Relaxed structures: R-3m GeSb2Te4(0001) on P4/nmm BiOF(001)

7 cells of GeSb2Te4(0001) on 8 of BiOF(001), with [10-10] along [100]; the film is strained by +1.1% and +0.0% in the plane and −0.5% along its normal. The learned potential PET-MAD placed the film on the substrate, for up to three pairs of terminations. DFT then relaxed up to 6 Å on each side of the interface, with the rest of the substrate held and the rest of the film rigid, and the same atoms of each slab alone.

The strained slab of R-3m GeSb2Te4(0001) alone (14 Ge, 28 Sb and 56 Te atoms), relaxed in r2SCAN+rVV10:
98
Lattice="-7.4578 0 0 -3.7289 -14.9156 0 0 0 38.4" pbc="T T F"
Te -5.585 -13.855 7.027
Te -9.315 -11.724 7.029
Te -5.585 -9.59 7.028
Te -9.315 -7.465 7.024
Te -5.584 -5.33 7.026
Te -1.857 -3.199 7.025
Te -5.586 -1.07 7.026
Sb -10.561 -13.851 8.714
Sb -6.832 -11.718 8.714
Sb -3.104 -9.589 8.714
Sb -6.833 -7.455 8.714
Sb -3.101 -5.327 8.715
Sb -6.834 -3.197 8.714
Sb -3.104 -1.068 8.714
Te -8.09 -13.852 10.715
Te -4.361 -11.723 10.715
Te -8.089 -9.592 10.716
Te -4.362 -7.46 10.715
Te -8.089 -5.329 10.717
Te -4.361 -3.199 10.716
Te -0.632 -1.068 10.716
Ge -5.615 -13.856 12.365
Ge -9.344 -11.725 12.365
Ge -5.615 -9.594 12.365
Ge -1.886 -7.463 12.365
Ge -5.615 -5.332 12.365
Ge -1.886 -3.202 12.365
Ge -5.615 -1.071 12.365
Te -10.592 -13.855 14.043
Te -6.863 -11.725 14.043
Te -3.134 -9.594 14.043
Te -6.863 -7.463 14.043
Te -3.134 -5.332 14.043
Te -6.863 -3.201 14.043
Te -3.134 -1.071 14.043
Sb -8.111 -13.857 16.041
Sb -4.382 -11.726 16.041
Sb -8.111 -9.595 16.041
Sb -4.382 -7.464 16.041
Sb -8.111 -5.333 16.041
Sb -4.382 -3.203 16.041
Sb -0.653 -1.072 16.041
Te -5.627 -13.855 17.732
Te -9.356 -11.725 17.732
Te -5.627 -9.594 17.732
Te -1.898 -7.463 17.732
Te -5.627 -5.332 17.732
Te -1.898 -3.201 17.732
Te -5.627 -1.071 17.732
Te -10.574 -13.856 20.674
Te -6.845 -11.725 20.674
Te -3.116 -9.594 20.674
Te -6.845 -7.463 20.674
Te -3.116 -5.333 20.674
Te -6.845 -3.202 20.674
Te -3.116 -1.071 20.674
Sb -8.092 -13.854 22.365
Sb -4.363 -11.723 22.365
Sb -8.092 -9.592 22.365
Sb -4.363 -7.462 22.365
Sb -8.092 -5.331 22.365
Sb -4.363 -3.2 22.365
Sb -0.634 -1.069 22.365
Te -5.609 -13.856 24.362
Te -9.338 -11.725 24.362
Te -5.609 -9.594 24.362
Te -1.88 -7.464 24.362
Te -5.609 -5.333 24.362
Te -1.88 -3.202 24.362
Te -5.609 -1.071 24.362
Ge -10.587 -13.856 26.042
Ge -6.858 -11.725 26.042
Ge -3.129 -9.594 26.042
Ge -6.858 -7.463 26.042
Ge -3.129 -5.332 26.042
Ge -6.858 -3.202 26.042
Ge -3.129 -1.071 26.042
Te -8.11 -13.853 27.689
Te -4.381 -11.723 27.689
Te -8.11 -9.592 27.689
Te -4.381 -7.461 27.689
Te -8.11 -5.33 27.689
Te -4.381 -3.199 27.689
Te -0.652 -1.069 27.689
Sb -5.632 -13.855 29.689
Sb -9.361 -11.725 29.689
Sb -5.632 -9.594 29.689
Sb -1.904 -7.463 29.689
Sb -5.632 -5.332 29.689
Sb -1.903 -3.201 29.689
Sb -5.632 -1.071 29.689
Te -10.612 -13.856 31.376
Te -6.883 -11.726 31.376
Te -3.154 -9.595 31.376
Te -6.883 -7.464 31.376
Te -3.154 -5.333 31.376
Te -6.883 -3.202 31.376
Te -3.154 -1.072 31.376
